Relaxed structures from a DFT study of Zr at the Σ5 (310)[001] symmetric tilt grain boundary in fcc Cu

They can include metastable forms and reference structures, such as a clean host or a free molecule. Learned potentials proposed many of the starting structures, and made any amorphous part.

A periodic cell (Cu159Zr), relaxed in r2SCAN with the first 24 atoms held:
160
Lattice="7.1513 5.6536 0 -7.1513 5.6536 0 0 0 23.2678" pbc="T T T"
Cu 0.894 0.896 0
Cu -4.469 4.713 0
Cu -0.894 4.713 0
Cu 2.682 4.714 0
Cu -2.682 6.549 0
Cu 0.894 6.549 0
Cu 4.47 6.549 0
Cu -0.894 10.367 0
Cu -2.681 3.13 1.147
Cu 0.894 3.131 1.147
Cu -2.682 8.784 1.147
Cu 0.894 8.784 1.147
Cu -0.894 1.404 1.563
Cu -4.469 7.059 1.563
Cu -0.894 7.058 1.563
Cu 2.682 7.058 1.563
Cu -0.894 1.404 21.704
Cu -4.469 7.059 21.704
Cu -0.894 7.058 21.704
Cu 2.682 7.058 21.704
Cu -2.681 3.13 22.12
Cu 0.894 3.131 22.12
Cu -2.682 8.784 22.12
Cu 0.894 8.784 22.12
Cu -6.256 5.357 2.092
Cu -2.682 5.357 2.094
Cu 0.893 5.356 2.093
Cu 4.469 5.357 2.091
Cu -4.468 3.697 2.698
Cu -0.894 3.697 2.698
Cu 2.679 3.696 2.699
Cu -0.89 9.35 2.697
Cu 0.894 1.955 3.284
Cu -2.682 7.607 3.286
Cu 0.894 7.608 3.284
Cu 4.47 7.607 3.282
Cu -4.466 5.932 3.821
Cu -0.895 5.931 3.821
Cu 2.681 5.932 3.817
Cu 6.26 5.932 3.817
Cu -2.681 4.239 4.38
Cu 0.89 4.242 4.38
Cu 4.47 4.239 4.363
Cu 0.9 9.895 4.38
Cu -0.896 2.542 4.959
Cu 2.681 2.539 4.96
Cu -0.89 8.195 4.958
Cu 2.688 8.196 4.959
Cu 0.896 0.84 5.524
Cu -2.679 6.491 5.529
Cu 0.895 6.494 5.522
Cu 4.471 6.492 5.521
Cu -4.459 4.807 6.085
Cu -0.899 4.808 6.085
Cu 2.692 4.802 6.064
Cu -0.899 10.456 6.064
Cu 0.89 3.108 6.637
Cu -2.679 8.758 6.628
Cu 0.902 8.761 6.636
Cu -2.68 3.108 6.651
Cu -0.903 1.4 7.214
Cu -4.461 7.064 7.223
Cu -0.895 7.064 7.222
Cu 2.698 7.054 7.214
Cu -6.259 5.367 7.76
Cu -2.679 5.379 7.813
Cu 0.902 5.368 7.759
Cu 4.472 5.35 7.789
Cu -4.454 3.685 8.329
Cu -0.902 3.686 8.33
Cu 2.686 3.698 8.309
Cu -0.889 9.349 8.306
Cu 0.878 1.947 8.872
Cu -2.677 7.646 8.919
Cu 0.918 7.603 8.872
Cu 4.474 7.587 8.913
Cu 2.696 5.928 9.504
Cu 6.249 5.923 9.502
Cu -4.474 5.96 9.517
Cu -0.879 5.963 9.515
Cu 0.875 4.276 9.994
Cu 0.922 9.932 9.995
Cu -2.676 4.209 10.073
Cu 4.473 4.225 10.118
Cu -0.868 2.473 10.476
Cu 2.578 2.584 10.461
Cu 2.665 8.131 10.478
Cu -0.782 8.242 10.46
Cu 0.966 0.935 11.637
Cu -4.523 4.659 11.632
Cu -0.828 4.654 11.63
Cu 2.623 4.787 11.632
Cu 0.828 6.59 11.631
Cu 4.472 6.573 11.628
Zr -2.674 6.66 11.634
Cu -0.828 10.443 11.633
Cu -0.867 2.472 12.789
Cu 2.582 2.59 12.808
Cu 2.665 8.128 12.789
Cu -0.782 8.242 12.808
Cu 4.475 4.228 13.148
Cu -2.676 4.207 13.186
Cu 0.876 4.278 13.27
Cu 0.924 9.931 13.268
Cu -4.473 5.961 13.749
Cu -0.883 5.96 13.746
Cu 2.697 5.923 13.764
Cu 6.253 5.923 13.765
Cu -2.677 7.65 14.349
Cu 0.88 1.948 14.393
Cu 0.918 7.601 14.393
Cu 4.475 7.585 14.35
Cu -4.452 3.684 14.934
Cu -0.903 3.686 14.934
Cu 2.686 3.698 14.962
Cu -0.888 9.351 14.96
Cu -6.255 5.367 15.506
Cu -2.677 5.378 15.452
Cu 0.901 5.367 15.505
Cu 4.475 5.352 15.477
Cu -4.462 7.063 16.043
Cu -0.894 7.061 16.041
Cu -0.902 1.401 16.051
Cu 2.699 7.054 16.05
Cu -2.678 3.109 16.615
Cu 0.892 3.108 16.63
Cu -2.678 8.758 16.639
Cu 0.904 8.761 16.628
Cu -4.459 4.807 17.181
Cu -0.9 4.807 17.181
Cu 2.692 4.803 17.203
Cu -0.899 10.457 17.202
Cu 0.897 0.84 17.743
Cu -2.679 6.491 17.735
Cu 0.897 6.494 17.742
Cu 4.473 6.492 17.745
Cu -0.895 2.543 18.308
Cu 2.682 2.539 18.307
Cu -0.89 8.193 18.306
Cu 2.688 8.196 18.308
Cu -2.68 4.24 18.886
Cu 0.892 4.242 18.888
Cu 4.472 4.24 18.903
Cu 0.9 9.895 18.886
Cu -4.467 5.93 19.446
Cu -0.895 5.931 19.446
Cu 2.682 5.933 19.45
Cu 6.26 5.932 19.45
Cu 0.895 1.955 19.983
Cu -2.68 7.608 19.98
Cu 0.895 7.609 19.982
Cu 4.471 7.608 19.985
Cu -4.469 3.696 20.57
Cu -0.895 3.697 20.57
Cu 2.68 3.696 20.569
Cu -0.891 9.349 20.569
Cu -6.255 5.357 21.174
Cu -2.681 5.357 21.172
Cu 0.894 5.357 21.174
Cu 4.471 5.358 21.175

A periodic cell (Cu159Zr), relaxed in r2SCAN with the first 24 atoms held:
160
Lattice="7.1513 5.6536 0 -7.1513 5.6536 0 0 0 23.2678" pbc="T T T"
Cu 0.894 0.896 0
Cu -4.469 4.713 0
Cu -0.894 4.713 0
Cu 2.682 4.714 0
Cu -2.682 6.549 0
Cu 0.894 6.549 0
Cu 4.47 6.549 0
Cu -0.894 10.367 0
Cu -2.681 3.13 1.147
Cu 0.894 3.131 1.147
Cu -2.682 8.784 1.147
Cu 0.894 8.784 1.147
Cu -0.894 1.404 1.563
Cu -4.469 7.059 1.563
Cu -0.894 7.058 1.563
Cu 2.682 7.058 1.563
Cu -0.894 1.404 21.704
Cu -4.469 7.059 21.704
Cu -0.894 7.058 21.704
Cu 2.682 7.058 21.704
Cu -2.681 3.13 22.12
Cu 0.894 3.131 22.12
Cu -2.682 8.784 22.12
Cu 0.894 8.784 22.12
Cu -6.258 5.325 2.083
Cu -2.681 5.324 2.083
Cu 0.895 5.326 2.083
Cu 4.469 5.324 2.086
Cu -4.469 3.639 2.694
Cu -0.892 3.64 2.694
Cu 2.683 3.638 2.696
Cu -0.894 9.292 2.696
Cu 0.896 1.877 3.268
Cu -2.681 7.527 3.266
Cu 0.892 7.531 3.268
Cu 4.469 7.527 3.255
Cu -4.468 5.833 3.805
Cu -0.892 5.832 3.806
Cu 2.68 5.83 3.806
Cu 6.26 5.832 3.804
Cu -2.68 4.117 4.361
Cu 0.896 4.119 4.362
Cu 4.471 4.113 4.364
Cu 0.895 9.774 4.359
Cu -0.902 2.399 4.92
Cu 2.689 2.401 4.933
Cu -0.898 8.055 4.933
Cu 2.694 8.052 4.92
Cu -6.257 6.328 5.489
Cu -2.681 6.327 5.492
Cu 0.894 6.329 5.491
Cu 4.471 6.322 5.476
Cu -4.461 4.605 6.056
Cu -0.897 4.604 6.057
Cu 2.691 4.611 6.06
Cu -0.898 10.264 6.059
Cu -2.681 2.88 6.619
Cu 0.888 2.9 6.587
Cu -2.68 8.557 6.635
Cu 0.905 8.555 6.585
Cu -0.904 1.198 7.144
Cu 2.699 6.853 7.146
Cu -4.457 6.844 7.151
Cu -0.902 6.844 7.152
Cu -6.253 5.092 7.711
Cu -2.679 5.068 7.723
Cu 0.895 5.09 7.711
Cu 4.473 5.119 7.753
Cu -0.898 3.377 8.347
Cu 2.682 3.403 8.34
Cu 2.69 9.035 8.348
Cu -0.887 9.059 8.337
Cu 0.906 1.712 8.791
Cu 0.889 7.364 8.788
Cu -2.677 7.298 8.874
Cu 4.472 7.339 8.935
Cu -4.476 5.572 9.283
Cu -0.881 5.567 9.281
Cu 2.627 5.669 9.305
Cu 6.319 5.673 9.305
Cu 0.974 3.927 10.231
Cu 0.817 9.584 10.229
Cu -2.681 3.913 10.291
Cu -0.81 2.141 10.482
Zr 4.477 3.925 10.466
Cu -4.552 7.626 10.458
Cu -0.799 7.619 10.456
Cu 2.601 7.793 10.48
Cu -4.514 5.135 11.569
Cu -0.838 5.132 11.568
Cu 2.536 5.333 11.633
Cu 6.413 5.335 11.632
Cu -2.676 6.888 11.908
Cu 4.473 6.915 11.895
Cu 0.951 1.329 12.073
Cu 0.849 6.981 12.076
Cu 2.72 3.008 12.616
Cu -0.922 8.662 12.611
Cu -0.902 2.918 12.694
Cu 2.704 8.572 12.691
Cu -2.675 4.572 13.139
Cu 0.877 4.572 13.221
Cu 4.476 4.683 13.185
Cu 0.922 10.227 13.219
Cu -4.44 6.29 13.73
Cu -0.914 6.291 13.731
Cu 2.671 6.308 13.806
Cu 6.279 6.308 13.804
Cu -2.676 2.277 14.33
Cu -2.675 7.963 14.282
Cu 0.88 7.954 14.349
Cu 0.92 2.299 14.35
Cu -4.45 3.97 14.911
Cu -0.903 3.971 14.913
Cu 2.696 3.982 14.899
Cu -0.899 9.634 14.898
Cu -2.677 5.645 15.433
Cu -6.237 5.642 15.463
Cu 0.885 5.643 15.464
Cu 4.475 5.649 15.487
Cu -4.45 7.318 16.017
Cu -0.904 7.318 16.018
Cu -0.888 1.666 16.052
Cu 2.685 7.319 16.053
Cu -2.677 3.335 16.61
Cu 0.902 3.337 16.607
Cu -2.678 8.988 16.593
Cu 0.894 8.991 16.606
Cu -4.46 5.01 17.166
Cu -0.897 5.011 17.166
Cu 2.682 5.01 17.166
Cu 6.263 5.011 17.165
Cu 0.906 1.024 17.723
Cu -2.679 6.674 17.719
Cu 0.888 6.676 17.724
Cu 4.472 6.68 17.744
Cu -0.889 2.705 18.308
Cu 2.687 2.702 18.298
Cu -0.896 8.356 18.299
Cu 2.68 8.36 18.308
Cu -2.68 4.374 18.881
Cu 0.895 4.375 18.876
Cu 4.471 4.375 18.87
Cu 0.895 10.029 18.875
Cu -4.467 6.04 19.436
Cu -0.896 6.039 19.436
Cu 2.679 6.04 19.434
Cu 6.262 6.039 19.434
Cu 0.898 2.043 19.974
Cu -2.68 7.696 19.972
Cu 0.893 7.696 19.975
Cu 4.472 7.699 19.98
Cu -4.471 3.767 20.582
Cu -0.892 3.767 20.581
Cu 2.683 3.764 20.576
Cu -0.894 9.418 20.577
Cu -6.256 5.394 21.167
Cu -2.68 5.395 21.168
Cu 0.896 5.394 21.166
Cu 4.471 5.394 21.162

A periodic cell (Cu160Zr), relaxed in r2SCAN with the first 24 atoms held:
161
Lattice="7.1513 5.6536 0 -7.1513 5.6536 0 0 0 23.2678" pbc="T T T"
Cu 0.894 0.896 0
Cu -4.469 4.713 0
Cu -0.894 4.713 0
Cu 2.682 4.714 0
Cu -2.682 6.549 0
Cu 0.894 6.549 0
Cu 4.47 6.549 0
Cu -0.894 10.367 0
Cu -2.681 3.13 1.147
Cu 0.894 3.131 1.147
Cu -2.682 8.784 1.147
Cu 0.894 8.784 1.147
Cu -0.894 1.404 1.563
Cu -4.469 7.059 1.563
Cu -0.894 7.058 1.563
Cu 2.682 7.058 1.563
Cu -0.894 1.404 21.704
Cu -4.469 7.059 21.704
Cu -0.894 7.058 21.704
Cu 2.682 7.058 21.704
Cu -2.681 3.13 22.12
Cu 0.894 3.131 22.12
Cu -2.682 8.784 22.12
Cu 0.894 8.784 22.12
Cu -6.259 5.332 2.083
Cu -2.681 5.334 2.084
Cu 0.889 5.33 2.075
Cu 4.47 5.331 2.075
Cu 2.681 3.649 2.686
Cu -4.469 3.655 2.688
Cu -0.9 3.654 2.685
Cu -0.889 9.307 2.687
Cu 0.898 7.541 3.248
Cu 0.886 1.892 3.263
Cu 4.464 7.545 3.257
Cu -2.678 7.551 3.263
Cu 2.68 5.85 3.783
Cu -4.472 5.854 3.798
Cu -0.891 5.851 3.803
Cu 6.252 5.852 3.802
Cu 0.886 4.145 4.339
Cu 4.472 4.149 4.339
Cu -2.688 4.14 4.363
Cu 0.898 9.793 4.359
Cu -0.92 2.434 4.917
Cu 2.674 2.431 4.921
Cu -0.858 8.082 4.91
Cu 2.671 8.075 4.917
Cu 0.884 0.716 5.473
Cu -2.679 6.371 5.463
Cu 0.918 6.359 5.477
Cu 4.44 6.367 5.474
Cu -4.477 4.635 6.045
Cu -0.888 4.642 6.045
Cu 2.667 4.657 6.026
Cu -0.89 10.287 6.044
Cu -2.66 8.596 6.532
Cu -2.738 2.947 6.63
Cu 0.872 2.957 6.566
Cu 0.941 8.582 6.655
Cu -0.949 1.239 7.112
Cu -0.838 6.895 7.114
Cu -4.477 6.858 7.154
Cu 2.68 6.928 7.206
Cu -6.257 5.15 7.643
Cu -2.691 5.175 7.626
Cu 0.913 5.132 7.73
Cu 4.442 5.107 7.657
Cu 2.68 3.417 8.279
Cu -0.973 3.441 8.361
Cu -0.821 9.036 8.367
Cu -4.476 3.601 8.61
Cu 0.842 1.781 8.687
Cu -2.66 7.471 8.677
Cu 4.482 7.4 8.866
Cu 0.919 7.357 8.958
Cu 6.161 5.547 9.2
Cu -0.885 5.669 9.241
Cu 2.759 5.605 9.289
Cu -3.194 5.491 9.92
Cu -5.807 5.495 9.964
Cu 4.374 3.885 10.241
Cu -4.432 7.544 10.349
Cu -0.774 1.779 10.502
Zr 0.896 3.899 10.458
Cu 2.757 7.571 10.544
Cu -1.108 7.657 10.501
Cu -2.518 3.407 10.845
Cu 0.864 9.021 10.909
Cu 6.31 5.037 11.535
Cu -1.105 5.26 11.607
Cu 2.833 5.252 11.65
Cu -4.445 4.902 11.777
Cu 0.844 6.748 11.952
Cu 0.997 1.151 12.074
Cu 4.603 6.825 12.08
Cu -2.837 6.862 12.111
Cu 2.661 2.941 12.598
Cu -0.807 2.889 12.659
Cu -0.901 8.443 12.719
Cu 2.698 8.37 12.765
Cu 4.535 4.481 13.206
Cu 0.887 4.579 13.209
Cu -2.659 4.437 13.306
Cu 0.876 10.084 13.267
Cu -4.476 6.181 13.846
Cu -0.927 6.19 13.828
Cu 2.72 6.163 13.847
Cu 6.316 6.175 13.771
Cu 0.924 2.225 14.346
Cu -2.63 2.168 14.385
Cu 0.893 7.802 14.371
Cu -2.7 7.86 14.375
Cu 2.693 3.882 14.918
Cu -4.467 3.858 14.953
Cu -0.864 3.876 14.951
Cu -0.886 9.513 14.955
Cu 4.505 5.54 15.487
Cu -6.25 5.553 15.495
Cu -2.681 5.551 15.515
Cu 0.9 5.55 15.512
Cu -0.864 1.577 16.055
Cu -4.469 7.242 16.078
Cu -0.891 7.229 16.078
Cu 2.695 7.228 16.072
Cu -2.668 3.255 16.632
Cu 0.91 3.262 16.635
Cu -2.68 8.912 16.639
Cu 0.901 8.907 16.633
Cu -4.468 4.938 17.197
Cu -0.889 4.94 17.199
Cu 2.694 4.94 17.185
Cu -0.882 10.591 17.198
Cu 4.486 6.613 17.742
Cu 0.9 0.961 17.754
Cu -2.683 6.616 17.756
Cu 0.901 6.616 17.761
Cu -0.885 2.648 18.32
Cu 2.685 2.653 18.333
Cu -0.891 8.304 18.326
Cu 2.689 8.302 18.321
Cu -2.679 4.328 18.893
Cu 0.9 4.333 18.893
Cu 4.475 4.331 18.896
Cu 0.898 9.981 18.897
Cu 2.69 6.002 19.446
Cu -4.469 6.002 19.453
Cu -0.892 6.004 19.451
Cu 6.262 6.003 19.453
Cu 0.897 2.015 19.988
Cu -2.678 7.667 19.99
Cu 0.899 7.668 19.99
Cu 4.474 7.666 19.984
Cu -4.467 3.744 20.586
Cu -0.892 3.744 20.584
Cu 2.683 3.748 20.59
Cu -0.893 9.4 20.589
Cu -6.254 5.383 21.176
Cu -2.68 5.382 21.174
Cu 0.896 5.383 21.173
Cu 4.472 5.383 21.177

A periodic cell (Cu159Zr), relaxed in r2SCAN with the first 24 atoms held:
160
Lattice="7.1513 5.6536 0 -7.1513 5.6536 0 0 0 23.2678" pbc="T T T"
Cu 0.894 0.896 0
Cu -4.469 4.713 0
Cu -0.894 4.713 0
Cu 2.682 4.714 0
Cu -2.682 6.549 0
Cu 0.894 6.549 0
Cu 4.47 6.549 0
Cu -0.894 10.367 0
Cu -2.681 3.13 1.147
Cu 0.894 3.131 1.147
Cu -2.682 8.784 1.147
Cu 0.894 8.784 1.147
Cu -0.894 1.404 1.563
Cu -4.469 7.059 1.563
Cu -0.894 7.058 1.563
Cu 2.682 7.058 1.563
Cu -0.894 1.404 21.704
Cu -4.469 7.059 21.704
Cu -0.894 7.058 21.704
Cu 2.682 7.058 21.704
Cu -2.681 3.13 22.12
Cu 0.894 3.131 22.12
Cu -2.682 8.784 22.12
Cu 0.894 8.784 22.12
Cu -6.249 5.361 2.088
Cu -2.675 5.356 2.095
Cu 0.887 5.357 2.095
Cu 4.462 5.36 2.087
Cu -4.46 3.698 2.695
Cu -0.894 3.689 2.706
Cu 2.674 3.699 2.694
Cu -0.893 9.366 2.667
Cu 0.892 1.953 3.283
Cu -2.683 7.613 3.279
Cu 0.895 7.614 3.279
Cu 4.472 7.607 3.283
Cu -4.459 5.932 3.817
Cu -0.892 5.929 3.823
Cu 2.674 5.933 3.814
Cu 6.259 5.939 3.812
Cu -2.671 4.234 4.389
Cu 0.885 4.234 4.389
Cu 4.47 4.251 4.35
Cu 0.897 9.903 4.35
Cu -0.892 8.218 4.917
Cu -0.892 2.529 4.976
Cu 2.675 2.543 4.951
Cu 2.69 8.196 4.952
Cu 0.907 0.838 5.525
Cu -2.676 6.502 5.511
Cu 0.892 6.502 5.51
Cu 4.459 6.493 5.525
Cu -4.459 4.801 6.061
Cu -0.892 4.793 6.102
Cu 2.677 4.803 6.057
Cu -0.891 10.474 6.05
Cu -2.694 8.801 6.595
Cu 0.91 8.799 6.596
Cu -2.682 3.081 6.667
Cu 0.898 3.081 6.668
Cu -0.89 1.373 7.232
Cu -4.446 7.068 7.219
Cu -0.89 7.107 7.154
Cu 2.662 7.069 7.223
Cu -6.21 5.38 7.78
Cu -2.673 5.364 7.76
Cu 0.891 5.366 7.757
Cu 4.429 5.383 7.778
Cu -0.888 3.607 8.346
Cu -4.428 3.72 8.346
Cu 2.649 3.721 8.345
Cu -0.892 9.406 8.28
Cu -2.674 7.751 8.819
Cu 0.89 7.757 8.827
Cu 0.967 1.9 8.967
Cu 4.405 7.556 8.968
Cu 6.262 5.953 9.473
Cu -4.307 5.955 9.552
Cu 2.522 5.959 9.551
Zr -0.889 5.992 9.678
Cu 4.441 4.389 10.06
Cu 0.925 10.032 10.063
Cu -2.716 4.087 10.159
Cu 0.939 4.084 10.158
Cu -0.889 2.455 10.505
Cu 2.858 2.507 10.52
Cu 2.519 8.163 10.522
Cu -0.902 8.448 10.499
Cu 1.001 0.989 11.572
Cu 4.373 6.646 11.581
Cu -4.455 4.759 11.67
Cu 2.673 4.763 11.671
Cu 6.261 4.969 11.671
Cu -0.886 4.587 11.793
Cu -2.665 6.544 11.86
Cu 0.886 6.553 11.856
Cu -0.885 2.382 12.816
Cu 2.68 2.518 12.816
Cu -0.89 8.188 12.777
Cu 2.692 8.17 12.818
Cu 4.483 4.249 13.206
Cu 0.889 9.9 13.207
Cu -2.701 4.209 13.265
Cu 0.925 4.211 13.269
Cu -4.477 5.938 13.783
Cu -0.89 5.949 13.77
Cu 2.697 5.938 13.785
Cu 6.263 5.896 13.861
Cu 0.904 1.933 14.388
Cu -2.676 7.606 14.371
Cu 0.897 7.606 14.372
Cu 4.472 7.587 14.385
Cu -0.89 3.674 14.932
Cu -4.477 3.681 14.961
Cu 2.699 3.681 14.963
Cu -0.89 9.314 14.952
Cu -6.248 5.35 15.508
Cu -2.677 5.362 15.492
Cu 0.897 5.363 15.493
Cu 4.468 5.351 15.508
Cu -0.89 1.403 16.076
Cu -0.891 7.047 16.055
Cu -4.463 7.052 16.063
Cu 2.682 7.053 16.063
Cu -2.678 3.1 16.632
Cu 0.896 3.101 16.633
Cu -2.676 8.748 16.638
Cu 0.894 8.748 16.637
Cu -4.464 4.798 17.202
Cu -0.893 4.794 17.191
Cu 2.681 4.798 17.203
Cu -0.891 10.448 17.2
Cu -2.678 6.484 17.75
Cu 0.899 0.835 17.755
Cu 0.894 6.484 17.75
Cu 4.47 6.488 17.754
Cu -0.893 2.538 18.319
Cu 2.685 2.535 18.317
Cu -0.891 8.185 18.314
Cu 2.682 8.189 18.316
Cu -2.68 4.234 18.894
Cu 0.894 4.234 18.893
Cu 4.472 4.236 18.894
Cu 0.896 9.89 18.894
Cu -4.468 5.928 19.455
Cu -0.893 5.926 19.453
Cu 2.682 5.928 19.454
Cu 6.258 5.928 19.45
Cu 0.894 1.952 19.988
Cu -2.68 7.605 19.986
Cu 0.895 7.606 19.987
Cu 4.47 7.606 19.988
Cu -4.47 3.696 20.573
Cu -0.894 3.695 20.574
Cu 2.682 3.696 20.572
Cu -0.893 9.348 20.57
Cu -6.257 5.356 21.175
Cu -2.68 5.356 21.176
Cu 0.895 5.356 21.175
Cu 4.471 5.357 21.175

A periodic cell (Cu159Zr), relaxed in r2SCAN with the first 24 atoms held:
160
Lattice="7.1513 5.6536 0 -7.1513 5.6536 0 0 0 23.2678" pbc="T T T"
Cu 0.894 0.896 0
Cu -4.469 4.713 0
Cu -0.894 4.713 0
Cu 2.682 4.714 0
Cu -2.682 6.549 0
Cu 0.894 6.549 0
Cu 4.47 6.549 0
Cu -0.894 10.367 0
Cu -2.681 3.13 1.147
Cu 0.894 3.131 1.147
Cu -2.682 8.784 1.147
Cu 0.894 8.784 1.147
Cu -0.894 1.404 1.563
Cu -4.469 7.059 1.563
Cu -0.894 7.058 1.563
Cu 2.682 7.058 1.563
Cu -0.894 1.404 21.704
Cu -4.469 7.059 21.704
Cu -0.894 7.058 21.704
Cu 2.682 7.058 21.704
Cu -2.681 3.13 22.12
Cu 0.894 3.131 22.12
Cu -2.682 8.784 22.12
Cu 0.894 8.784 22.12
Cu -6.256 5.357 2.091
Cu -2.681 5.356 2.094
Cu 0.894 5.357 2.091
Cu 4.469 5.354 2.078
Cu -4.467 3.698 2.696
Cu -0.894 3.698 2.699
Cu 2.681 3.694 2.696
Cu -0.892 9.349 2.693
Cu 0.892 1.951 3.281
Cu -2.68 7.604 3.281
Cu 0.898 7.607 3.28
Cu 4.471 7.607 3.283
Cu -4.469 5.933 3.819
Cu -0.891 5.933 3.82
Cu 2.694 5.925 3.811
Cu 6.248 5.924 3.811
Cu -2.68 4.24 4.381
Cu 0.898 4.238 4.371
Cu 4.471 4.232 4.36
Cu 0.893 9.893 4.37
Cu -0.895 2.535 4.956
Cu 2.682 2.541 4.953
Cu -0.889 8.196 4.951
Cu 2.689 8.192 4.955
Cu 0.871 0.832 5.505
Cu -2.679 6.499 5.531
Cu 0.923 6.486 5.503
Cu 4.47 6.472 5.523
Cu -4.473 4.799 6.064
Cu -0.882 4.798 6.064
Cu 2.69 4.8 6.082
Cu -0.897 10.454 6.082
Cu -2.678 3.077 6.634
Cu 0.89 3.109 6.627
Cu -2.679 8.772 6.641
Cu 0.903 8.767 6.626
Cu -0.91 1.404 7.228
Cu -4.494 7.056 7.191
Cu -0.859 7.059 7.186
Cu 2.704 7.06 7.228
Cu -2.675 5.319 7.739
Cu -6.258 5.382 7.763
Cu 0.903 5.382 7.764
Cu 4.47 5.355 7.821
Cu -4.464 3.706 8.328
Cu -0.888 3.703 8.329
Cu 2.64 3.727 8.363
Cu -0.844 9.385 8.363
Cu 0.871 1.98 8.871
Cu 0.923 7.641 8.868
Cu 4.472 7.624 8.938
Zr -2.671 7.574 9.119
Cu 2.655 5.977 9.549
Cu 6.287 5.974 9.548
Cu -4.63 5.918 9.551
Cu -0.714 5.92 9.559
Cu -2.675 4.361 10.04
Cu 0.908 4.244 10.084
Cu 4.47 4.369 10.132
Cu 0.89 9.907 10.087
Cu -0.894 2.548 10.494
Cu 2.689 8.207 10.492
Cu 2.466 2.507 10.609
Cu -0.664 8.169 10.612
Cu -4.457 4.761 11.658
Cu -0.893 4.758 11.659
Cu 2.686 4.756 11.663
Cu 4.469 6.633 11.658
Cu -0.892 10.413 11.665
Cu 0.864 0.902 11.757
Cu -2.677 6.576 11.832
Cu 0.935 6.56 11.758
Cu -0.887 2.521 12.796
Cu 2.686 8.178 12.796
Cu 2.733 2.522 12.863
Cu -0.935 8.178 12.864
Cu -2.675 4.225 13.232
Cu 0.902 4.23 13.219
Cu 4.474 4.266 13.239
Cu 0.898 9.886 13.217
Cu -4.463 5.93 13.785
Cu -0.892 5.932 13.782
Cu 2.68 5.947 13.762
Cu 6.268 5.947 13.765
Cu 0.903 1.951 14.364
Cu -2.677 7.604 14.428
Cu 0.896 7.605 14.363
Cu 4.475 7.601 14.359
Cu -4.467 3.682 14.951
Cu -0.886 3.683 14.951
Cu 2.686 3.703 14.971
Cu -0.89 9.357 14.972
Cu -6.251 5.365 15.489
Cu -2.677 5.359 15.494
Cu 0.897 5.366 15.488
Cu 4.474 5.373 15.494
Cu -0.888 1.404 16.047
Cu 2.686 7.058 16.046
Cu -4.474 7.061 16.064
Cu -0.882 7.062 16.062
Cu -2.677 3.101 16.627
Cu 0.895 3.106 16.631
Cu -2.679 8.768 16.65
Cu 0.9 8.76 16.631
Cu -4.465 4.803 17.193
Cu -0.893 4.804 17.195
Cu 2.683 4.809 17.204
Cu -0.89 10.463 17.205
Cu 0.895 0.838 17.747
Cu -2.679 6.493 17.744
Cu 0.899 6.492 17.745
Cu 4.473 6.493 17.748
Cu -0.892 2.538 18.311
Cu 2.681 2.543 18.317
Cu -0.89 8.196 18.316
Cu 2.685 8.192 18.31
Cu -2.68 4.238 18.891
Cu 0.892 4.24 18.892
Cu 4.472 4.242 18.902
Cu 0.899 9.894 18.891
Cu -4.467 5.931 19.45
Cu -0.894 5.931 19.45
Cu 2.683 5.932 19.455
Cu 6.26 5.932 19.456
Cu 0.895 1.953 19.985
Cu -2.68 7.608 19.985
Cu 0.896 7.608 19.985
Cu 4.471 7.607 19.987
Cu -4.469 3.695 20.571
Cu -0.895 3.696 20.571
Cu 2.68 3.698 20.574
Cu -0.891 9.351 20.574
Cu -6.254 5.357 21.176
Cu -2.682 5.358 21.174
Cu 0.891 5.358 21.175
Cu 4.471 5.356 21.18
